Relaxed structures from a DFT study of Ag on Au's site at the intrinsic stacking fault on (111) in Au (Fm-3m)

They can include metastable forms, forms that only their symmetry keeps from distorting, and reference structures, such as a clean host or a free molecule. Many lattices were held, and may come from another functional. Learned potentials proposed many of the starting structures, and made any amorphous part.

The perfect crystal (Au), relaxed in r2SCAN with the lattice free:
{"group": "Fm-3m", "cell": {"a": 4.127}, "sites": [["Au", "4a", 0, 0, 0]]}

A periodic cell with the fault and no guest (Au), relaxed in r2SCAN:
{"group": "P-3m1", "cell": {"a": 2.918, "c": 26.255}, "sites": [["Au", "1b", 0, 0, 0.5], ["Au", "2c", 0, 0, 0.2277], ["Au", "2d", "1/3", "2/3", 0.0458], ["Au", "2d", "1/3", "2/3", 0.3185], ["Au", "2d", "1/3", "2/3", 0.5908], ["Au", "2d", "1/3", "2/3", 0.8631]]}

A periodic cell with the fault and a point defect at one site (1 Ag and 131 Au atoms), relaxed in r2SCAN:
132
Lattice="8.7537 -5.054 0 0 10.108 0 0 0 26.2549" pbc="T T T"
Au 5.836 -3.37 2.362
Au 1.459 -0.842 2.362
Au 4.377 -0.842 2.361
Au 7.295 -0.842 2.362
Au 0 1.685 2.362
Au 2.918 1.685 2.362
Au 5.836 1.684 2.362
Au 1.459 4.212 2.361
Au 4.377 4.212 2.362
Au 7.295 4.212 2.361
Au 0 6.739 2.362
Au 2.918 6.739 2.362
Au 7.295 -4.211 4.745
Au 2.918 -1.685 4.745
Au 5.834 -1.684 4.744
Au 1.459 0.842 4.746
Au 4.377 0.842 4.745
Au 7.295 0.842 4.746
Au 0 3.369 4.745
Au 2.918 3.369 4.745
Au 5.837 3.37 4.744
Au 1.459 5.895 4.744
Au 4.377 5.896 4.746
Au 0 8.423 4.745
Au 4.376 -2.526 7.129
Au 7.293 -2.526 7.125
Au 0.001 0.001 7.129
Au 2.917 0.001 7.129
Au 5.835 0 7.129
Au 1.459 2.526 7.129
Au 4.379 2.528 7.125
Au 7.296 2.528 7.129
Au 0 5.053 7.129
Au 2.918 5.053 7.129
Au 5.837 5.054 7.129
Au 1.459 7.579 7.125
Au 5.835 -3.367 9.51
Au 1.459 -0.839 9.517
Au 4.372 -0.839 9.514
Au 7.292 -0.843 9.51
Au 0.003 1.683 9.517
Au 2.915 1.683 9.517
Au 5.837 1.687 9.51
Au 1.459 4.206 9.514
Au 4.379 4.211 9.51
Au 7.3 4.215 9.514
Au 0.002 6.737 9.51
Au 2.916 6.737 9.51
Au 7.3 -4.21 11.903
Au 2.914 -1.681 11.903
Au 5.835 -1.684 11.903
Ag 1.459 0.842 11.906
Au 4.371 0.844 11.903
Au 7.295 0.842 11.902
Au 0.001 3.364 11.903
Au 2.916 3.364 11.903
Au 5.837 3.37 11.903
Au 1.459 5.895 11.903
Au 4.377 5.896 11.902
Au 0.004 8.427 11.903
Au 5.835 -3.368 14.308
Au 1.459 -0.841 14.303
Au 4.372 -0.839 14.306
Au 7.293 -0.842 14.308
Au 0.001 1.684 14.303
Au 2.917 1.684 14.303
Au 5.837 1.686 14.308
Au 1.459 4.206 14.306
Au 4.379 4.212 14.308
Au 7.3 4.215 14.306
Au 0.001 6.737 14.308
Au 2.917 6.737 14.308
Au 7.294 -4.212 16.702
Au 2.918 -1.685 16.702
Au 5.835 -1.684 16.699
Au 1.459 0.842 16.698
Au 4.378 0.842 16.702
Au 7.295 0.842 16.701
Au 0 3.37 16.702
Au 2.918 3.37 16.702
Au 5.836 3.37 16.699
Au 1.459 5.896 16.699
Au 4.377 5.896 16.701
Au -0.001 8.423 16.702
Au 4.377 -2.527 19.084
Au 7.294 -2.527 19.083
Au 0 0 19.083
Au 2.918 0 19.083
Au 5.836 0 19.084
Au 1.459 2.527 19.083
Au 4.377 2.527 19.083
Au 7.294 2.527 19.084
Au 0 5.055 19.084
Au 2.918 5.055 19.084
Au 5.835 5.054 19.084
Au 1.459 7.58 19.083
Au 5.836 -3.37 21.467
Au 1.459 -0.842 21.466
Au 4.377 -0.842 21.466
Au 7.295 -0.842 21.467
Au 0 1.685 21.466
Au 2.918 1.685 21.466
Au 5.836 1.684 21.467
Au 1.459 4.212 21.466
Au 4.377 4.212 21.467
Au 7.295 4.212 21.466
Au 0 6.739 21.467
Au 2.918 6.739 21.467
Au 7.295 -4.212 23.85
Au 2.918 -1.685 23.85
Au 5.836 -1.685 23.85
Au 1.459 0.842 23.849
Au 4.377 0.842 23.85
Au 7.295 0.842 23.85
Au 0 3.37 23.85
Au 2.918 3.37 23.85
Au 5.836 3.369 23.85
Au 1.459 5.896 23.85
Au 4.377 5.896 23.85
Au 0 8.423 23.85
Au 4.377 -2.527 26.233
Au 7.295 -2.527 26.233
Au 0.001 0 26.233
Au 2.917 0 26.233
Au 5.836 0 26.233
Au 1.459 2.526 26.233
Au 4.377 2.527 26.233
Au 7.295 2.527 26.233
Au 0 5.054 26.233
Au 2.918 5.054 26.233
Au 5.836 5.054 26.233
Au 1.459 7.581 26.233

A periodic cell with the fault and a point defect at one site (1 Ag and 131 Au atoms), relaxed in r2SCAN:
132
Lattice="8.7537 -5.054 0 0 10.108 0 0 0 26.2549" pbc="T T T"
Au 5.836 -3.369 2.362
Au 1.459 -0.843 2.362
Au 4.377 -0.843 2.362
Au 7.293 -0.842 2.36
Au 0 1.685 2.362
Au 2.918 1.685 2.362
Au 5.836 1.685 2.362
Au 1.459 4.212 2.362
Au 4.377 4.212 2.362
Au 7.296 4.212 2.36
Au 0 6.739 2.362
Au 2.918 6.737 2.36
Au 7.296 -4.211 4.746
Au 5.835 -1.684 4.746
Au 8.751 -1.683 4.742
Au 1.46 0.843 4.746
Au 4.376 0.843 4.746
Au 7.294 0.843 4.746
Au 2.918 3.368 4.746
Au 5.838 3.371 4.742
Au 1.459 5.895 4.746
Au 4.377 5.895 4.746
Au 0.001 8.424 4.746
Au 2.918 8.42 4.742
Au 7.294 -2.525 7.129
Au 0.005 0.003 7.131
Au 2.918 0.003 7.132
Au 5.831 0.003 7.131
Au 8.752 -0.001 7.129
Au 1.462 2.525 7.132
Au 4.374 2.525 7.132
Au 7.295 2.529 7.129
Au 2.918 5.049 7.131
Au 5.838 5.053 7.129
Au 1.461 7.58 7.129
Au 4.375 7.58 7.129
Au 5.836 -3.369 9.51
Au 1.462 -0.837 9.51
Au 4.374 -0.837 9.51
Au 7.295 -0.842 9.51
Au 0.006 1.685 9.51
Ag 2.918 1.685 9.513
Au 5.83 1.685 9.51
Au 1.462 4.206 9.51
Au 4.374 4.206 9.51
Au 7.295 4.212 9.51
Au 0 6.739 9.51
Au 2.918 6.739 9.51
Au 2.918 -1.68 11.9
Au 5.837 -1.685 11.901
Au 1.46 0.843 11.898
Au 4.376 0.843 11.898
Au 7.295 0.841 11.901
Au 0.004 3.367 11.9
Au 2.918 3.368 11.898
Au 5.832 3.367 11.9
Au 8.752 3.369 11.901
Au 1.46 5.898 11.901
Au 4.376 5.898 11.901
Au 7.294 5.895 11.901
Au 5.836 -3.369 14.308
Au 8.753 -3.369 14.31
Au 4.377 -0.843 14.31
Au 7.295 -0.842 14.307
Au 2.918 1.685 14.306
Au 5.837 1.685 14.31
Au 1.458 4.212 14.31
Au 4.378 4.212 14.31
Au 7.295 4.212 14.307
Au 0 6.739 14.308
Au 2.918 6.738 14.307
Au 1.459 9.265 14.31
Au 7.294 -4.212 16.701
Au 2.918 -1.685 16.702
Au 5.836 -1.685 16.701
Au 1.459 0.842 16.701
Au 4.377 0.842 16.701
Au 7.295 0.842 16.701
Au 0 3.37 16.702
Au 2.918 3.369 16.701
Au 5.836 3.37 16.702
Au 1.459 5.897 16.701
Au 4.377 5.897 16.701
Au 0 8.423 16.701
Au 4.377 -2.527 19.084
Au 7.295 -2.527 19.084
Au 0 0 19.084
Au 2.918 0 19.084
Au 5.836 0 19.084
Au 1.459 2.527 19.084
Au 4.377 2.527 19.084
Au 7.295 2.527 19.084
Au 0 5.054 19.084
Au 2.918 5.054 19.084
Au 5.836 5.054 19.084
Au 1.459 7.581 19.084
Au 5.836 -3.369 21.467
Au 1.459 -0.842 21.467
Au 4.377 -0.842 21.467
Au 7.295 -0.842 21.467
Au 0 1.684 21.467
Au 2.918 1.685 21.466
Au 5.836 1.684 21.467
Au 1.459 4.212 21.467
Au 4.377 4.212 21.467
Au 7.295 4.212 21.467
Au 0 6.739 21.467
Au 2.918 6.739 21.467
Au 7.295 -4.211 23.85
Au 2.918 -1.685 23.85
Au 5.836 -1.685 23.85
Au 1.459 0.842 23.85
Au 4.377 0.842 23.85
Au 7.295 0.843 23.85
Au 0 3.369 23.85
Au 2.918 3.369 23.85
Au 5.836 3.369 23.85
Au 1.459 5.896 23.85
Au 4.377 5.896 23.85
Au 0 8.423 23.85
Au 4.377 -2.527 26.233
Au 7.295 -2.527 26.233
Au 0 0 26.232
Au 2.918 0 26.233
Au 5.836 0 26.232
Au 1.459 2.527 26.233
Au 4.377 2.527 26.233
Au 7.295 2.527 26.233
Au 0 5.054 26.233
Au 2.918 5.054 26.232
Au 5.836 5.054 26.233
Au 1.459 7.581 26.233

A periodic cell with the fault and a point defect at one site (1 Ag and 131 Au atoms), relaxed in r2SCAN:
132
Lattice="8.7537 -5.054 0 0 10.108 0 0 0 26.2549" pbc="T T T"
Au 5.833 -3.368 2.359
Au 1.458 -0.842 2.362
Au 4.376 -0.842 2.363
Au 7.295 -0.844 2.363
Au 0 1.684 2.362
Au 2.921 1.686 2.359
Au 5.837 1.685 2.363
Au 1.459 4.21 2.363
Au 4.378 4.212 2.363
Au 7.296 4.212 2.362
Au 0 6.736 2.359
Au 2.917 6.739 2.363
Au 7.297 -4.213 4.749
Au 2.913 -1.682 4.748
Au 5.834 -1.685 4.746
Au 1.456 0.841 4.749
Au 4.377 0.844 4.746
Au 7.296 0.841 4.746
Au 0 3.364 4.748
Au 2.92 3.369 4.746
Au 5.84 3.372 4.748
Au 1.457 5.895 4.746
Au 4.376 5.898 4.746
Au 0 8.426 4.749
Au 4.377 -2.527 7.128
Au 7.298 -2.532 7.127
Ag 0 0 7.127
Au 2.912 0 7.127
Au 5.836 0 7.128
Au 1.456 2.522 7.127
Au 4.377 2.527 7.128
Au 7.298 2.532 7.127
Au 0 5.054 7.128
Au 2.918 5.054 7.128
Au 5.842 5.054 7.127
Au 1.456 7.586 7.127
Au 5.84 -3.372 9.506
Au 1.456 -0.841 9.505
Au 4.377 -0.844 9.509
Au 7.296 -0.841 9.509
Au 0 1.682 9.505
Au 2.913 1.682 9.506
Au 5.834 1.685 9.509
Au 1.457 4.213 9.509
Au 4.376 4.21 9.509
Au 7.297 4.213 9.505
Au 0 6.744 9.506
Au 2.92 6.739 9.509
Au 7.296 -4.212 11.902
Au 2.921 -1.686 11.905
Au 5.837 -1.685 11.901
Au 1.458 0.842 11.902
Au 4.376 0.841 11.901
Au 7.295 0.844 11.901
Au 0 3.372 11.905
Au 2.917 3.369 11.901
Au 5.833 3.368 11.905
Au 1.459 5.898 11.901
Au 4.378 5.895 11.901
Au 0 8.424 11.902
Au 5.836 -3.369 14.308
Au 1.459 -0.842 14.309
Au 4.378 -0.842 14.309
Au 7.294 -0.842 14.309
Au 0 1.685 14.309
Au 2.918 1.685 14.308
Au 5.836 1.684 14.309
Au 1.46 4.212 14.309
Au 4.376 4.212 14.309
Au 7.295 4.212 14.309
Au 0 6.738 14.308
Au 2.918 6.738 14.309
Au 7.295 -4.212 16.701
Au 2.918 -1.685 16.701
Au 5.836 -1.685 16.702
Au 1.459 0.842 16.701
Au 4.377 0.842 16.702
Au 7.295 0.842 16.702
Au 0 3.369 16.701
Au 2.918 3.369 16.702
Au 5.836 3.369 16.701
Au 1.459 5.896 16.702
Au 4.377 5.896 16.702
Au 0 8.423 16.701
Au 4.377 -2.527 19.084
Au 7.295 -2.527 19.084
Au 0 0 19.084
Au 2.918 0 19.084
Au 5.836 0 19.084
Au 1.459 2.527 19.084
Au 4.377 2.527 19.084
Au 7.295 2.527 19.084
Au 0 5.054 19.084
Au 2.918 5.054 19.084
Au 5.836 5.054 19.084
Au 1.459 7.581 19.084
Au 5.836 -3.369 21.467
Au 1.459 -0.842 21.467
Au 4.377 -0.842 21.467
Au 7.295 -0.842 21.467
Au 0 1.684 21.467
Au 2.918 1.685 21.467
Au 5.836 1.685 21.467
Au 1.459 4.212 21.467
Au 4.377 4.212 21.467
Au 7.295 4.212 21.467
Au 0 6.739 21.467
Au 2.918 6.738 21.467
Au 2.918 -1.685 23.849
Au 0 3.369 23.849
Au 5.836 3.369 23.849
Au 7.295 -4.212 23.85
Au 5.836 -1.685 23.85
Au 1.459 0.842 23.85
Au 4.377 0.842 23.85
Au 7.295 0.843 23.85
Au 2.918 3.369 23.85
Au 1.459 5.897 23.85
Au 4.377 5.896 23.85
Au 0 8.423 23.85
Au 4.376 -2.526 26.232
Au 7.295 -2.527 26.233
Au 0 0 26.234
Au 2.918 0 26.233
Au 5.836 0 26.234
Au 1.459 2.527 26.233
Au 4.378 2.528 26.232
Au 7.295 2.527 26.233
Au 0 5.052 26.232
Au 2.918 5.054 26.234
Au 5.836 5.054 26.233
Au 1.459 7.581 26.233

A periodic cell with the fault and a point defect at one site (1 Ag and 131 Au atoms), relaxed in r2SCAN:
132
Lattice="8.7537 -5.054 0 0 10.108 0 0 0 26.2549" pbc="T T T"
Au 5.836 -3.369 2.361
Au 1.462 -0.837 2.361
Au 4.374 -0.837 2.361
Au 7.295 -0.842 2.361
Au 0.007 1.685 2.361
Ag 2.918 1.685 2.362
Au 5.829 1.685 2.361
Au 1.462 4.206 2.361
Au 4.374 4.206 2.361
Au 7.295 4.212 2.361
Au 0 6.739 2.361
Au 2.918 6.739 2.361
Au 2.918 -1.68 4.741
Au 5.838 -1.684 4.743
Au 1.461 0.844 4.741
Au 4.374 0.844 4.741
Au 7.295 0.84 4.743
Au 0.004 3.367 4.741
Au 2.918 3.366 4.741
Au 5.831 3.367 4.741
Au 8.752 3.37 4.743
Au 1.461 5.898 4.743
Au 4.375 5.898 4.743
Au 7.294 5.894 4.743
Au 4.377 -2.526 7.126
Au 7.296 -2.528 7.126
Au 2.918 0.001 7.127
Au 5.838 -0.001 7.13
Au 1.46 2.527 7.127
Au 4.376 2.527 7.127
Au 7.294 2.526 7.126
Au 0.001 5.053 7.126
Au 2.918 5.057 7.13
Au 5.835 5.053 7.126
Au 8.751 5.053 7.13
Au 1.459 7.582 7.126
Au 5.836 -3.369 9.509
Au 1.459 -0.843 9.509
Au 4.377 -0.843 9.509
Au 7.296 -0.843 9.511
Au 0 1.685 9.509
Au 2.918 1.685 9.509
Au 5.836 1.685 9.509
Au 1.459 4.212 9.509
Au 4.377 4.212 9.509
Au 7.293 4.211 9.511
Au 0 6.739 9.509
Au 2.918 6.74 9.511
Au 7.295 -4.211 11.902
Au 2.918 -1.684 11.903
Au 5.836 -1.685 11.902
Au 1.459 0.842 11.902
Au 4.377 0.842 11.902
Au 7.295 0.843 11.902
Au 0 3.369 11.903
Au 2.918 3.369 11.902
Au 5.836 3.369 11.903
Au 1.459 5.896 11.902
Au 4.377 5.896 11.902
Au 0 8.423 11.902
Au 5.836 -3.369 14.309
Au 1.459 -0.842 14.309
Au 4.377 -0.842 14.309
Au 7.295 -0.842 14.309
Au 0 1.684 14.309
Au 2.918 1.685 14.308
Au 5.836 1.684 14.309
Au 1.459 4.212 14.309
Au 4.377 4.212 14.309
Au 7.295 4.212 14.309
Au 0 6.739 14.309
Au 2.918 6.739 14.309
Au 7.295 -4.212 16.702
Au 2.918 -1.685 16.702
Au 5.836 -1.685 16.702
Au 1.459 0.843 16.702
Au 4.377 0.843 16.702
Au 7.295 0.842 16.702
Au 0 3.369 16.702
Au 2.918 3.369 16.702
Au 5.836 3.369 16.702
Au 1.459 5.896 16.702
Au 4.377 5.896 16.702
Au 0 8.423 16.702
Au 4.377 -2.527 19.085
Au 7.295 -2.527 19.085
Au 0 0 19.084
Au 2.918 0 19.085
Au 5.836 0 19.084
Au 1.459 2.527 19.085
Au 4.377 2.527 19.085
Au 7.295 2.527 19.085
Au 0 5.054 19.085
Au 2.918 5.054 19.084
Au 5.836 5.054 19.085
Au 1.459 7.581 19.085
Au 5.836 -3.369 21.468
Au 1.459 -0.843 21.467
Au 4.377 -0.843 21.467
Au 7.293 -0.842 21.466
Au 0 1.685 21.467
Au 2.918 1.685 21.468
Au 5.836 1.685 21.467
Au 1.459 4.212 21.467
Au 4.377 4.212 21.467
Au 7.296 4.212 21.466
Au 0 6.739 21.468
Au 2.918 6.737 21.466
Au 8.751 -1.683 23.847
Au 5.838 3.371 23.847
Au 2.918 8.42 23.847
Au 7.296 -4.211 23.852
Au 5.835 -1.684 23.852
Au 1.46 0.843 23.851
Au 4.376 0.843 23.851
Au 7.294 0.843 23.852
Au 2.918 3.368 23.851
Au 1.459 5.895 23.852
Au 4.377 5.895 23.852
Au 0.001 8.424 23.852
Au 7.294 -2.525 26.234
Au 0.004 0.003 26.236
Au 2.918 0.003 26.237
Au 5.831 0.003 26.236
Au 8.752 -0.001 26.234
Au 1.462 2.526 26.237
Au 4.374 2.526 26.237
Au 7.295 2.529 26.234
Au 2.918 5.049 26.236
Au 5.838 5.053 26.234
Au 1.461 7.58 26.234
Au 4.375 7.58 26.234

A periodic cell with the fault and a point defect at one site (1 Ag and 131 Au atoms), relaxed in r2SCAN:
132
Lattice="8.7537 -5.054 0 0 10.108 0 0 0 26.2549" pbc="T T T"
Au 5.839 -3.371 2.359
Au 1.457 -0.841 2.358
Au 4.377 -0.843 2.36
Au 7.296 -0.842 2.36
Au 0 1.682 2.358
Au 2.915 1.683 2.359
Au 5.835 1.685 2.36
Au 1.458 4.212 2.36
Au 4.377 4.211 2.36
Au 7.297 4.213 2.358
Au 0 6.742 2.359
Au 2.919 6.739 2.36
Au 7.295 -4.212 4.743
Au 2.919 -1.685 4.746
Au 5.836 -1.685 4.743
Au 1.459 0.842 4.743
Au 4.376 0.842 4.743
Au 7.295 0.843 4.743
Au 0 3.371 4.746
Au 2.917 3.369 4.743
Au 5.834 3.369 4.746
Au 1.459 5.897 4.743
Au 4.377 5.896 4.743
Au 0 8.424 4.743
Au 4.378 -2.527 7.128
Au 7.295 -2.527 7.127
Au 0 0 7.127
Au 2.918 0 7.127
Au 5.836 0 7.127
Au 1.459 2.527 7.127
Au 4.376 2.527 7.128
Au 7.295 2.527 7.127
Au 0 5.055 7.128
Au 2.918 5.054 7.127
Au 5.836 5.054 7.127
Au 1.459 7.581 7.127
Au 5.836 -3.369 9.51
Au 1.459 -0.842 9.509
Au 4.377 -0.842 9.51
Au 7.295 -0.842 9.51
Au 0 1.685 9.509
Au 2.918 1.685 9.51
Au 5.836 1.685 9.51
Au 1.459 4.212 9.51
Au 4.377 4.212 9.51
Au 7.295 4.212 9.509
Au 0 6.739 9.51
Au 2.918 6.739 9.51
Au 7.295 -4.212 11.903
Au 2.918 -1.685 11.903
Au 5.836 -1.685 11.903
Au 1.459 0.842 11.903
Au 4.377 0.842 11.903
Au 7.295 0.842 11.903
Au 0 3.369 11.903
Au 2.918 3.369 11.903
Au 5.836 3.369 11.903
Au 1.459 5.896 11.903
Au 4.377 5.896 11.903
Au 0 8.423 11.903
Au 5.836 -3.369 14.309
Au 1.459 -0.842 14.309
Au 4.377 -0.842 14.309
Au 7.295 -0.842 14.309
Au 0 1.685 14.309
Au 2.918 1.685 14.309
Au 5.836 1.685 14.309
Au 1.459 4.212 14.309
Au 4.377 4.212 14.309
Au 7.295 4.212 14.309
Au 0 6.739 14.309
Au 2.918 6.739 14.309
Au 7.295 -4.212 16.702
Au 2.918 -1.685 16.702
Au 5.836 -1.685 16.702
Au 1.459 0.842 16.702
Au 4.377 0.842 16.702
Au 7.295 0.842 16.702
Au 0 3.369 16.702
Au 2.918 3.369 16.702
Au 5.836 3.369 16.702
Au 1.459 5.896 16.702
Au 4.377 5.896 16.702
Au 0 8.423 16.702
Au 4.376 -2.527 19.084
Au 7.295 -2.527 19.085
Au 0 0 19.085
Au 2.918 0 19.085
Au 5.836 0 19.085
Au 1.459 2.527 19.085
Au 4.378 2.527 19.084
Au 7.295 2.527 19.085
Au 0 5.053 19.084
Au 2.918 5.054 19.085
Au 5.836 5.054 19.085
Au 1.459 7.581 19.085
Au 5.834 -3.369 21.466
Au 1.459 -0.842 21.468
Au 4.376 -0.842 21.468
Au 7.295 -0.843 21.468
Au 0 1.684 21.468
Au 2.919 1.685 21.466
Au 5.836 1.685 21.468
Au 1.459 4.211 21.468
Au 4.377 4.212 21.468
Au 7.295 4.212 21.468
Au 0 6.737 21.466
Au 2.917 6.739 21.468
Au 7.297 -4.213 23.854
Au 2.915 -1.683 23.853
Au 5.835 -1.685 23.851
Au 1.457 0.841 23.854
Au 4.377 0.843 23.851
Au 7.296 0.842 23.851
Au 0 3.366 23.853
Au 2.919 3.369 23.851
Au 5.839 3.371 23.853
Au 1.458 5.896 23.851
Au 4.377 5.897 23.851
Au 0 8.425 23.854
Au 4.377 -2.527 26.233
Au 7.297 -2.531 26.233
Ag 0 0 26.233
Au 2.914 0 26.233
Au 5.836 0 26.233
Au 1.457 2.523 26.233
Au 4.377 2.527 26.233
Au 7.297 2.531 26.233
Au 0 5.054 26.233
Au 2.918 5.054 26.233
Au 5.84 5.054 26.233
Au 1.457 7.585 26.233
